Relaxed structures: amorphous SiO2/HfO2 with an oxide layer of 75% Nd and 25% Ta

Each slab has the added oxide between SiO2 below and HfO2 above. Learned potentials melted, quenched and relaxed it. DFT then relaxed only its middle, for up to 12 steps.

A slab (Hf24Nd6O110Si24Ta2), relaxed in r2SCAN:
166
Lattice="10.5 0 0 0 10.5 0 0 0 29" pbc="T T F"
O 3.696 0.195 5.021
O 1.957 2.213 5.059
O 0.95 10.071 5.108
O 6.264 9.827 5.221
O 7.103 7.134 5.394
O 8.821 9.131 5.404
Si 2.177 0.62 5.481
O 6.562 4.452 5.489
O 9.173 5.46 5.485
O 1.336 4.87 5.575
O 0.394 7.495 5.736
O 3.919 3.954 5.833
Si 7.304 8.705 5.849
Si 5.102 0.3 5.877
Si 2.313 3.588 5.925
Si 7.601 5.665 5.931
Si 10.387 9.056 5.892
O 5.554 1.892 5.997
Si 0.138 5.901 6.086
Si 5.445 3.518 6.291
O 2.238 0.575 7.089
O 10.259 9.547 7.435
O 4.855 10.169 7.362
O 2.057 3.175 7.473
O 6.982 8.707 7.463
O 7.612 5.646 7.554
O 0.058 5.784 7.7
O 5.776 3.847 7.881
Si 1.889 1.726 8.157
Si 5.565 8.991 8.227
O 4.657 7.613 8.267
O 0.335 1.472 8.553
Si 6.919 4.729 8.685
Si 10.296 10.442 8.763
O 8.666 0.216 9.031
Si 0.374 5.874 9.251
O 1.127 7.295 9.399
O 2.735 1.395 9.466
O 3.609 5.629 9.459
O 6.216 5.838 9.62
O 7.803 3.783 9.667
O 1.295 4.64 9.723
Si 4.812 6.655 9.653
O 6.259 9.542 9.707
O 0.309 9.689 10.049
Si 7.45 0.158 10.051
O 9.57 5.984 10.241
O 6.685 1.552 10.335
Si 2.73 4.772 10.493
Si 1.069 8.378 10.583
O 3.533 3.375 10.771
Si 2.615 2.029 10.954
Si 7.399 2.885 10.964
O 4.85 7.374 11.088
O 2.494 8.736 11.105
O 1.26 2.593 11.583
O 8.124 10.247 11.55
O 8.695 2.289 11.807
Si 9.659 6.373 11.831
O 6.436 3.766 11.935
O 2.47 5.495 11.907
O 0.206 7.69 11.871
O 2.991 0.829 12
Nd 6.578 8.335 12.208
O 0.192 0.412 12.493
Si 9.109 0.843 12.471
O 8.249 6.826 12.501
O 10.18 5.175 12.767
Nd 2.831 7.55 12.903
Si 1.787 0.507 13.074
Si 5.737 3.648 13.441
Nd 1.653 3.848 13.425
O 4.728 8.463 13.546
O 4.133 3.757 13.607
O 1.883 9.546 13.746
O 8.783 0.631 14.014
O 6.567 2.486 14.145
O 2.005 1.586 14.313
O 6.083 5.056 14.353
Nd 8.509 4.922 14.469
O 6.817 9.283 14.537
Nd 10.206 9.219 14.789
Si 5.255 9.075 14.943
O 2.509 5.585 15.049
O 4.69 0.09 15.318
O 0.203 4.283 15.253
Hf 4.349 4.901 15.536
O 9.574 6.665 15.494
Nd 7.146 0.885 15.664
O 1.334 7.766 15.833
Hf 2.999 0.942 16.11
Ta 0.748 5.898 16.059
O 4.9 8.04 16.109
O 4.216 3.043 16.18
O 1.274 10.387 16.308
O 8.037 3.748 16.454
O 8.893 9.781 16.514
O 4.455 5.303 17.477
Hf 1.582 8.843 17.582
O 3.403 9.941 17.628
O 6.476 9.841 17.793
O 3.047 1.844 17.93
O 6.648 1.909 17.885
O 0.848 5.517 17.89
O 9.689 2.138 17.973
O 6.777 7.284 17.995
Hf 8.28 8.746 18.041
O 3.051 7.54 18.096
Hf 4.927 8.445 18.116
Ta 8.138 3.225 18.209
O 10.191 7.924 18.16
Hf 4.541 3.322 18.26
O 6.354 4.159 18.968
O 8.729 4.916 19.05
O 1.197 10.064 19.195
O 3.189 4.137 19.393
Hf 3.14 6.039 19.448
Hf 10.174 6.338 19.429
Hf 3.054 0.603 19.507
Hf 6.523 0.6 19.49
Hf 10.176 0.97 19.528
Hf 6.826 5.992 19.516
O 8.48 10.12 19.453
O 4.829 9.854 19.723
O 4.849 1.93 19.919
O 4.955 6.97 19.872
O 8.265 2.086 20.038
O 8.411 7.29 20
O 1.381 1.905 20.081
O 1.441 6.989 20.083
O 6.64 6.022 21.648
O 3.131 0.772 21.651
O 6.636 0.772 21.651
O 10.134 0.772 21.652
O 3.139 6.023 21.651
O 10.136 6.021 21.65
O 6.641 3.301 21.848
O 10.139 3.3 21.85
O 10.139 8.55 21.846
O 3.139 8.551 21.846
O 6.637 8.55 21.843
O 3.14 3.299 21.851
Hf 1.388 2.188 22.137
Hf 4.891 2.19 22.136
Hf 8.389 2.187 22.137
Hf 1.389 7.439 22.133
Hf 4.888 7.438 22.131
Hf 8.388 7.438 22.131
Hf 3.14 4.774 23.238
Hf 6.641 4.777 23.236
Hf 10.139 4.774 23.238
Hf 3.137 10.025 23.236
Hf 6.637 10.023 23.235
Hf 10.137 10.024 23.236
O 1.386 0.82 23.61
O 4.885 0.821 23.608
O 8.387 0.821 23.612
O 1.389 6.069 23.606
O 4.891 6.07 23.605
O 8.388 6.073 23.609
O 1.388 3.628 23.665
O 4.892 3.63 23.662
O 8.389 3.631 23.662
O 1.387 8.879 23.658
O 4.888 8.878 23.659
O 8.386 8.88 23.655

A slab (Hf24Nd6O110Si24Ta2), relaxed in r2SCAN:
166
Lattice="10.5 0 0 0 10.5 0 0 0 30" pbc="T T F"
O 8.274 3.358 5.427
O 6.327 1.685 5.508
O 5.627 4.313 5.742
O 10.084 5.055 5.836
O 4.597 10.316 5.868
O 1.891 0.118 5.967
Si 6.782 3.162 5.998
O 0.167 2.249 6.141
Si 9.652 3.538 6.283
O 1.067 7.062 6.289
O 9.02 7.674 6.308
O 9.786 10.264 6.268
Si 5.993 0.391 6.436
O 7.184 9.766 6.37
O 3.271 8.268 6.508
O 3.303 5.57 6.583
Si 10.114 6.482 6.646
Si 3.222 9.884 6.588
Si 0.534 0.724 6.67
Si 8.67 9.215 6.799
Si 4.653 4.762 7.008
Si 2.508 6.942 7
O 6.888 3.154 7.627
O 4.352 3.371 7.844
O 9.363 3.619 7.866
O 5.704 0.952 7.96
O 5.41 5.811 7.974
O 3.261 10.345 8.14
O 9.987 6.098 8.238
O 0.81 0.624 8.3
Si 5.638 2.513 8.433
O 8.748 9.251 8.42
O 2.224 7.022 8.593
Si 9.175 4.836 8.905
O 6.569 7.898 8.918
Si 2.168 0.381 9.19
O 7.698 5.417 9.169
Si 6.348 6.304 9.174
O 2.738 1.89 9.558
Si 7.629 8.97 9.607
O 2.923 4.723 9.881
O 6.092 2.406 9.973
Si 2.173 6.189 9.983
O 6.859 10.277 10.245
O 9.46 4.172 10.35
Si 2.706 3.194 10.515
O 5.605 6.113 10.585
O 2.072 10.103 10.595
O 0.793 5.78 10.714
O 8.466 8.22 10.794
O 2.503 7.5 10.88
Si 6.86 1.293 10.965
O 1.215 3.149 11.161
Si 0.2 4.396 11.319
O 8.355 1.548 11.443
Si 1.855 8.799 11.536
O 3.746 2.952 11.697
O 0.277 8.919 11.916
Si 5.509 5.925 12.201
Si 9.255 8.261 12.204
O 5.831 1.536 12.268
O 5.862 4.344 12.505
O 3.897 6.139 12.527
Si 5.058 2.956 12.679
O 9.489 6.814 12.843
O 10.474 4.498 12.912
O 2.814 8.818 12.884
Nd 9.667 0.815 13.141
O 6.361 6.944 13.056
O 8.584 9.252 13.276
Si 3.094 7.19 13.467
O 1.517 6.671 13.626
Si 0.023 5.923 13.73
Nd 3.467 0.604 14.056
O 4.469 2.769 14.162
O 1.219 0.757 14.592
O 8.357 1.223 14.762
Nd 6.688 8.37 14.802
O 3.765 7.32 14.881
O 5.241 10.169 14.949
O 10.177 5.775 15.261
O 2.059 4.58 15.856
O 2.995 9.975 16.162
Nd 4.13 4.225 16.284
Nd 1.734 7.006 16.254
O 0.316 9.107 16.446
Ta 1.161 0.193 16.499
Ta 8.148 1.056 16.632
O 10.175 1.486 16.733
O 6.817 7.282 16.729
O 6.996 10.062 16.749
O 3.801 1.906 16.803
Hf 4.863 0.075 16.911
O 6.904 2.386 16.881
Nd 0.136 4.004 16.932
O 3.525 6.367 17.48
O 0.459 6.022 17.955
O 1.899 0.635 18.302
O 4.986 9.075 18.443
O 8.323 1.042 18.596
O 1.842 3.553 18.575
O 8.57 3.719 18.648
Hf 6.988 7.824 18.575
O 5.245 1.104 18.723
O 4.995 3.689 18.652
O 8.779 8.921 18.711
O 1.7 8.367 18.845
Hf 3.304 2.165 18.899
Hf 6.914 2.484 19.046
Hf 3.627 7.52 19.071
Hf 10.231 7.492 19.164
O 8.336 6.484 19.293
O 5.543 6.604 19.487
Hf 1.607 10.092 20.199
Hf 8.709 10.343 20.245
O 10.487 0.694 20.305
Hf 1.551 4.672 20.273
Hf 8.828 4.789 20.283
Hf 4.941 4.881 20.293
O 3.155 5.983 20.283
Hf 5.219 10.262 20.334
O 3.323 0.809 20.406
O 0.042 6.042 20.526
O 6.908 1.069 20.615
O 6.852 3.901 20.648
O 6.827 8.932 20.569
O 3.366 3.48 20.714
O 3.55 8.813 20.746
O 10.41 3.552 20.773
O 10.404 8.75 20.771
O 1.648 4.719 22.393
O 5.149 4.723 22.395
O 8.64 4.723 22.395
O 1.648 9.967 22.389
O 5.149 9.971 22.39
O 8.639 9.972 22.39
O 1.651 2.192 22.584
O 5.153 2.195 22.59
O 8.651 2.196 22.588
O 1.65 7.441 22.586
O 5.151 7.444 22.59
O 8.649 7.444 22.588
Hf 3.401 3.308 22.875
Hf 6.901 3.312 22.879
Hf 10.401 3.308 22.876
Hf 3.402 8.557 22.873
Hf 6.9 8.561 22.876
Hf 10.401 8.556 22.872
Hf 1.651 0.72 23.971
Hf 5.152 0.722 23.975
Hf 8.65 0.722 23.974
Hf 1.651 5.971 23.976
Hf 5.152 5.972 23.98
Hf 8.649 5.973 23.979
O 3.401 4.677 24.349
O 10.399 4.677 24.347
O 3.4 9.926 24.344
O 10.398 9.927 24.341
O 3.4 1.867 24.401
O 6.902 1.869 24.402
O 10.402 1.868 24.401
O 6.898 4.679 24.357
O 3.4 7.119 24.403
O 6.902 7.12 24.404
O 10.401 7.119 24.401
O 6.899 9.928 24.352

A slab (Hf24Nd6O110Si24Ta2), relaxed in r2SCAN:
166
Lattice="10.5 0 0 0 10.5 0 0 0 30" pbc="T T F"
O 10.432 10.447 5.275
O 2.629 0.649 5.376
O 0.204 5.222 5.373
O 7.85 9.579 5.399
O 2.8 4.302 5.493
O 0.784 2.546 5.554
O 5.471 4.987 5.605
O 8.093 5.905 5.564
O 9.876 7.841 5.727
O 6.049 7.687 5.758
O 5.212 10.276 5.772
Si 1.084 0.961 5.857
Si 1.238 4.073 5.955
Si 9.383 9.387 5.968
O 4.524 2.376 6.089
Si 6.55 6.152 6.071
Si 9.622 6.257 6.074
Si 4.026 0.804 6.245
Si 4.257 4.004 6.188
Si 6.425 9.243 6.156
O 1.032 0.646 7.445
O 1.184 4.244 7.566
O 9.28 9.691 7.574
O 4.113 4.438 7.746
O 6.723 6.075 7.666
O 9.85 6.064 7.693
O 3.598 0.367 7.778
O 6.734 9.429 7.758
Si 8.024 10.09 8.522
Si 2.177 0.593 8.567
O 7.815 1.216 8.612
Si 0.467 5.274 8.586
O 5.628 2.714 8.892
O 7.851 3.973 8.92
O 2.772 2.204 8.975
Si 4.008 3.313 8.96
O 1.791 6.139 9.002
Si 7.159 5.465 9.091
Si 7.176 2.533 9.394
O 7.989 6.704 9.706
O 8.36 9.396 9.932
O 2.095 10.285 9.93
O 10.295 4.91 10.035
O 3.471 4.295 10.176
O 5.971 5.225 10.18
Si 2.717 5.729 10.275
Si 8.612 7.908 10.546
O 3.7 6.955 10.558
O 10.191 7.511 10.643
O 7.307 2.242 10.972
Si 0.109 6.032 11.224
O 1.677 5.801 11.543
Si 2.66 10.032 11.483
O 4.129 9.212 11.589
Si 6.049 5.239 11.806
Si 4.125 7.593 11.982
O 7.912 8.001 11.987
O 3.08 0.961 12.198
O 7.604 5.115 12.185
O 1.514 9.202 12.175
O 5.458 6.685 12.356
Nd 5.524 1.582 12.473
O 7.308 0.01 12.638
O 5.268 4.037 12.562
Nd 9.108 1.548 12.699
O 9.903 6.064 12.676
O 9.576 3.6 13.202
Si 7.552 9.01 13.188
Si 8.789 4.99 13.293
O 3.277 7.434 13.351
O 1.973 3.587 13.521
O 0.659 0.925 13.603
Ta 2.257 1.845 13.953
O 7.193 2.627 14.034
Nd 1.079 8.07 14.026
O 6.349 8.593 14.125
O 8.997 8.928 14.116
O 4.203 2.014 14.372
O 8.202 5.381 14.74
Nd 5.408 4.056 14.934
O 8.279 0.737 15.145
O 0.627 6.034 15.125
Nd 4.762 7.546 15.206
Hf 1.782 4.499 15.368
Si 7.783 2.226 15.501
O 3.526 5.282 15.474
O 2.626 9.065 15.53
O 1.711 2.31 15.804
Ta 8.865 9.562 15.945
O 9.085 2.93 16.198
O 5.939 5.955 16.449
O 6.491 2.519 16.461
O 10.261 0.217 16.707
Nd 9.41 5.661 16.677
O 10.064 8.216 16.711
O 7.323 9.16 16.796
Si 3.087 9.302 17.045
O 4.679 9.061 17.096
O 0.775 4.254 17.181
Hf 0.151 2.313 17.321
O 2.54 0.148 17.816
O 2.274 8.178 17.979
O 7.601 0.776 18.243
Hf 0.519 9.479 18.24
O 7.414 4.345 18.332
Hf 5.967 5.824 18.395
Hf 6.39 2.52 18.52
Hf 6.186 9.676 18.489
O 4.985 1.067 18.822
O 4.864 3.896 18.781
O 6.745 7.709 18.808
O 0.294 0.903 18.959
O 9.591 2.936 19.033
O 9.184 6.159 19.019
O 4.115 6.265 19.09
O 9.405 9.209 19.347
Hf 3.228 0.607 19.724
O 4.337 9.36 19.743
Hf 8.898 0.943 19.773
Hf 3.059 7.754 19.916
Hf 3.325 4.465 19.991
O 2.572 2.539 20.098
Hf 8.555 4.391 20.135
O 1.676 9.464 20.126
O 1.867 5.965 20.156
Hf 8.373 7.555 20.153
O 7.488 2.409 20.27
O 6.835 5.825 20.369
O 7.106 9.745 20.367
O 9.011 5.991 21.54
O 10.113 3.851 21.624
O 4.597 4.557 21.607
O 4.63 7.668 21.559
O 9.985 0.721 21.7
O 10.018 8.067 21.736
O 2.044 7.754 21.825
O 4.856 0.788 21.882
O 2.122 4.292 21.884
O 2.062 0.636 21.971
Hf 1.222 2.5 22.112
Hf 1.015 5.954 22.131
Hf 6.048 9.449 22.118
O 7.317 3.992 22.174
Hf 0.933 9.45 22.195
Hf 6.258 5.819 22.302
O 7.293 7.844 22.345
O 7.367 0.36 22.77
Hf 3.532 7.727 23.239
Hf 6.169 2.297 23.26
Hf 8.896 4.178 23.358
Hf 3.651 4.428 23.393
Hf 8.954 7.519 23.396
Hf 3.583 0.541 23.492
Hf 9.128 0.841 23.491
O 2.808 2.505 23.562
O 10.392 2.504 23.638
O 10.201 5.93 23.7
O 2.388 6.045 23.729
O 4.88 6.257 23.676
O 4.827 9.264 23.688
O 7.761 5.87 23.819
O 2.277 9.387 23.801
O 9.8 9.415 23.844
O 7.979 2.45 24.2
O 5.34 3.783 24.18
O 5.109 1.231 24.5

A slab (Hf24Nd6O110Si24Ta2), relaxed in r2SCAN:
166
Lattice="10.5 0 0 0 10.5 0 0 0 30" pbc="T T F"
O 8.019 7.15 5.426
O 6.321 9.27 5.531
O 5.318 6.712 5.677
O 4.869 4.063 5.818
O 8.17 0.663 5.881
Si 6.573 7.713 6.004
O 5.598 1.404 6.053
O 0.346 6.641 6.073
O 3.066 2.214 6.231
Si 6.651 0.181 6.318
O 2.818 5.676 6.324
Si 4.449 5.534 6.418
O 0.367 1.914 6.469
Si 9.285 6.987 6.464
Si 4.62 2.615 6.551
Si 9.27 1.555 6.746
O 8.524 3.012 6.65
O 1.88 10.378 6.796
Si 1.857 1.486 7.028
Si 1.638 6.504 7.075
O 9.398 8.479 7.117
O 8.886 5.684 7.347
O 2.342 7.92 7.395
O 6.735 7.722 7.623
Si 8.494 4.187 7.763
O 6.513 10.289 7.916
O 4.791 5.529 8.014
Si 1.972 9.331 8.03
O 9.37 0.597 8.069
O 4.869 2.918 8.152
Si 9.541 9.507 8.373
O 7.057 4.287 8.463
O 1.124 5.967 8.541
O 2.27 1.735 8.616
Si 6.81 8.898 8.733
O 9.59 3.572 8.791
Si 5.484 4.293 8.808
O 0.569 9.319 8.866
O 3.149 9.835 9.021
O 8.346 8.972 9.371
Si 2.936 0.747 9.76
O 5.932 9.166 10.081
Si 0.801 5.996 10.153
O 4.414 0.996 10.389
Si 9.679 3.404 10.38
O 5.356 4.535 10.395
O 10.38 7.201 10.622
O 10.311 2.002 10.811
O 0.047 4.683 10.784
O 1.899 0.493 10.928
O 2.279 5.923 10.866
Si 5.615 0.053 10.958
O 8.156 3.446 10.96
O 6.886 1.076 11.078
Si 0.485 0.778 11.647
O 10.023 10.03 11.827
Si 7.357 2.4 11.902
Si 5.671 4.767 11.99
Nd 8.993 8.143 12.053
O 1.996 3.737 12.344
Si 2.577 5.251 12.298
O 5.319 9.975 12.425
O 6.069 3.232 12.536
O 6.757 5.822 12.53
O 4.201 5.212 12.613
O 0.993 1.317 13.086
O 8.35 1.989 13.08
Si 1.387 2.805 13.526
O 2.032 6.181 13.503
O 7.223 8.7 13.944
Si 5.817 9.555 13.926
O 9.756 6.913 14.018
O 10.462 3.404 14.101
Si 9.097 2.516 14.461
O 2.543 2.739 14.635
O 4.568 8.794 14.626
O 6.104 0.392 14.825
Nd 7.62 5.878 14.782
Nd 4.02 6.553 14.925
O 8.061 3.61 15.086
Ta 0.799 6.759 15.141
O 9.333 1.111 15.199
O 1.803 8.291 15.224
O 5.566 4.999 15.295
Nd 5.787 2.679 15.513
O 2.012 5.351 15.905
Nd 8.011 10.192 16.115
Hf 2.151 3.385 16.471
Nd 3.118 9.617 16.525
O 3.809 2.201 16.814
O 0.533 2.43 16.81
O 10.486 6.976 16.793
O 7.345 7.21 16.77
O 7.148 1.585 16.956
O 4.126 7.682 17.021
O 1.964 8.428 18.407
O 9.192 0.456 18.465
O 2.167 0.574 18.483
O 5.323 0.472 18.576
O 5.632 3.117 18.622
O 2.168 3.199 18.582
O 8.98 5.739 18.609
Ta 7.374 6.918 18.588
Hf 0.263 1.978 18.726
O 8.992 3.008 18.679
O 2.047 5.884 18.695
O 5.582 5.959 18.654
Hf 3.685 7.073 18.848
Hf 7.309 1.91 18.884
Hf 3.881 1.975 18.895
Hf 0.264 7.129 18.855
O 8.923 8.23 18.888
O 6.481 8.418 19.387
O 3.813 8.642 20.119
Hf 2.052 9.793 20.058
Hf 9.215 9.823 20.116
Hf 9.038 4.448 20.177
Hf 2.078 4.508 20.195
Hf 5.597 4.532 20.165
Hf 5.456 9.861 20.185
O 0.348 3.368 20.29
O 0.383 8.623 20.334
O 3.848 3.393 20.406
O 7.345 0.458 20.5
O 0.328 0.644 20.515
O 7.29 3.352 20.479
O 3.743 0.668 20.623
O 0.269 5.9 20.576
O 3.822 5.897 20.62
O 7.336 5.919 20.572
O 2.062 4.751 22.268
O 5.557 4.753 22.27
O 9.067 4.755 22.27
O 2.057 10.002 22.263
O 5.567 10.003 22.264
O 9.062 10.005 22.263
O 2.066 2.03 22.451
O 5.56 2.031 22.456
O 9.063 2.03 22.456
O 2.063 7.277 22.461
O 5.562 7.279 22.458
O 9.06 7.279 22.459
Hf 0.314 0.911 22.743
Hf 3.812 0.913 22.742
Hf 7.312 0.914 22.744
Hf 0.312 6.16 22.753
Hf 3.812 6.16 22.753
Hf 7.311 6.163 22.75
Hf 2.065 3.495 23.849
Hf 9.065 3.496 23.849
Hf 2.062 8.746 23.848
Hf 5.563 8.748 23.847
Hf 9.062 8.75 23.848
Hf 5.561 3.496 23.851
O 0.317 4.789 24.227
O 3.808 4.786 24.227
O 7.312 4.789 24.221
O 0.311 10.04 24.218
O 3.81 10.037 24.21
O 7.314 10.042 24.219
O 0.316 2.346 24.27
O 3.812 2.343 24.276
O 7.312 2.349 24.272
O 0.31 7.599 24.276
O 3.814 7.597 24.279
O 7.311 7.6 24.276

A slab (Hf24Nd6O110Si24Ta2), relaxed in r2SCAN:
166
Lattice="10.5 0 0 0 10.5 0 0 0 30" pbc="T T F"
O 5.676 0.878 5.424
O 5.989 3.707 5.556
O 4.788 8.552 5.64
O 7.83 5.786 5.832
O 5.156 6.067 6.186
Si 5.198 10.013 6.243
Si 5.959 2.256 6.306
Si 6.423 5.077 6.332
O -0.001 6.681 6.279
O 2.629 6.923 6.318
Si 4.192 7.309 6.546
O 2.158 2.069 6.7
O 1.403 4.589 6.695
Si 8.938 6.659 6.686
O 8.448 8.192 6.679
O 8.978 0.225 6.914
O 7.445 2.252 6.929
O 3.774 10.405 6.912
Si 1.363 6.176 7.019
O 10.113 2.678 7.222
O 6.44 9.789 7.264
O 4.737 2.256 7.406
Si 1.163 3.161 7.382
Si 3.377 1.341 7.496
Si 8.837 1.728 7.527
Si 8.029 9.513 7.472
O 6.666 4.734 7.926
O 4.245 7.67 8.143
O 8.926 6.031 8.197
O 1.363 6.406 8.646
O 6.693 7.176 8.767
O 1.645 3.34 8.938
Si 7.486 5.762 8.88
O 2.813 1.052 8.993
O 8.643 1.626 9.134
O 8.263 9.516 9.082
Si 5.213 7.354 9.384
Si 2.421 2.33 9.923
Si 8.617 0.252 10.025
O 5.349 8.834 10.125
O 7.823 5.183 10.323
Si 1.079 6.158 10.287
O 3.798 3.084 10.364
O 4.955 6.21 10.471
O 10.126 10.498 10.507
O 0.481 4.703 10.89
O 2.509 6.347 10.951
O 7.36 0.177 11.091
O 1.353 1.934 11.052
O 0.139 7.185 11.2
Si 6.208 9.479 11.328
Si 0.661 0.56 11.629
Si 4.613 3.412 11.724
O 6.255 3.564 11.662
Si 3.894 6.227 11.745
Si 7.514 4.567 11.758
O 6.987 8.25 12.007
O 1.875 10.149 12.125
O 8.85 3.679 12.249
Si 10.442 4.226 12.35
O 4.004 4.739 12.389
O 5.174 10.149 12.365
O 4.33 2.193 12.677
O 7.327 5.757 12.825
Si 0.015 7.112 12.848
O 10.151 0.745 12.905
O 4.13 7.259 12.899
Si 7.506 7.339 13.206
O 0.723 3.182 13.3
O 10.379 5.533 13.317
O 9.088 7.725 13.342
Ta 4.347 0.63 13.732
O 1.175 7.663 13.805
Nd 8.458 1.731 14.149
Nd 1.257 9.926 14.294
O 2.639 1.608 14.49
O 6.686 7.612 14.573
O 5.895 1.034 14.68
Si 1.379 2.612 14.72
O 3.617 9.638 14.683
Nd 3.545 7.207 15.074
O 0.259 1.539 15.303
O 8.586 10.319 15.331
O 1.457 3.823 15.757
O 5.138 5.614 15.837
O 8.15 5.399 15.949
Nd 10.478 5.494 16.298
Ta 6.713 6.491 16.265
Nd 6.465 9.862 16.252
O 8.514 2.239 16.463
O 0.886 9.643 16.633
Hf 9.841 0.415 16.744
O 4.979 8.12 16.698
O 1.708 6.995 16.771
O 7.867 8.101 16.779
O 6.529 1.324 18.073
Hf 1.059 8.251 18.172
O 2.624 1.439 18.293
Nd 4.608 2.783 18.292
O 6.603 4.045 18.308
O 10.063 4.19 18.307
O 6.511 6.668 18.322
O 9.863 6.922 18.287
O 10.085 1.598 18.407
Hf 8.121 2.716 18.385
O 2.708 4.161 18.439
O 9.585 9.571 18.372
O 2.958 9.041 18.533
O 6.426 9.304 18.593
Hf 4.754 8.126 18.717
Hf 8.168 8.036 18.793
Hf 1.208 2.797 18.863
O 1.354 6.592 19.726
O 4.5 6.51 19.807
Hf 2.853 0.148 19.908
Hf 6.493 5.267 19.914
Hf 9.954 5.503 19.905
Hf 6.405 0.286 19.974
O 4.627 1.264 20.002
O 8.146 1.4 20.036
Hf 2.88 5.354 20.015
Hf 9.908 0.249 20.061
O 8.19 6.561 20.21
O 1.042 9.358 20.248
O 8.232 4.062 20.321
O 1.179 1.409 20.367
O 4.742 4.062 20.373
O 4.687 9.3 20.44
O 1.103 4.094 20.471
O 8.194 9.346 20.468
O 2.919 5.213 22.074
O 6.416 5.216 22.074
O 9.91 5.216 22.075
O 2.918 10.463 22.075
O 6.418 10.466 22.076
O 9.91 10.468 22.076
O 2.922 2.687 22.267
O 6.423 2.689 22.272
O 9.922 2.691 22.272
O 2.923 7.937 22.268
O 6.423 7.94 22.272
O 9.921 7.941 22.272
Hf 1.172 3.803 22.559
Hf 4.672 3.804 22.559
Hf 8.171 3.807 22.561
Hf 1.173 9.053 22.559
Hf 4.673 9.054 22.56
Hf 8.171 9.057 22.563
Hf 2.922 1.218 23.659
Hf 6.422 1.219 23.662
Hf 9.921 1.22 23.661
Hf 2.923 6.467 23.657
Hf 6.423 6.467 23.661
Hf 9.921 6.47 23.66
O 1.169 5.174 24.027
O 4.672 5.173 24.03
O 8.167 5.176 24.034
O 1.169 10.424 24.029
O 4.673 10.424 24.031
O 8.167 10.427 24.036
O 1.175 2.365 24.085
O 4.67 2.366 24.086
O 8.173 2.369 24.087
O 1.175 7.615 24.085
O 4.672 7.615 24.086
O 8.174 7.618 24.088
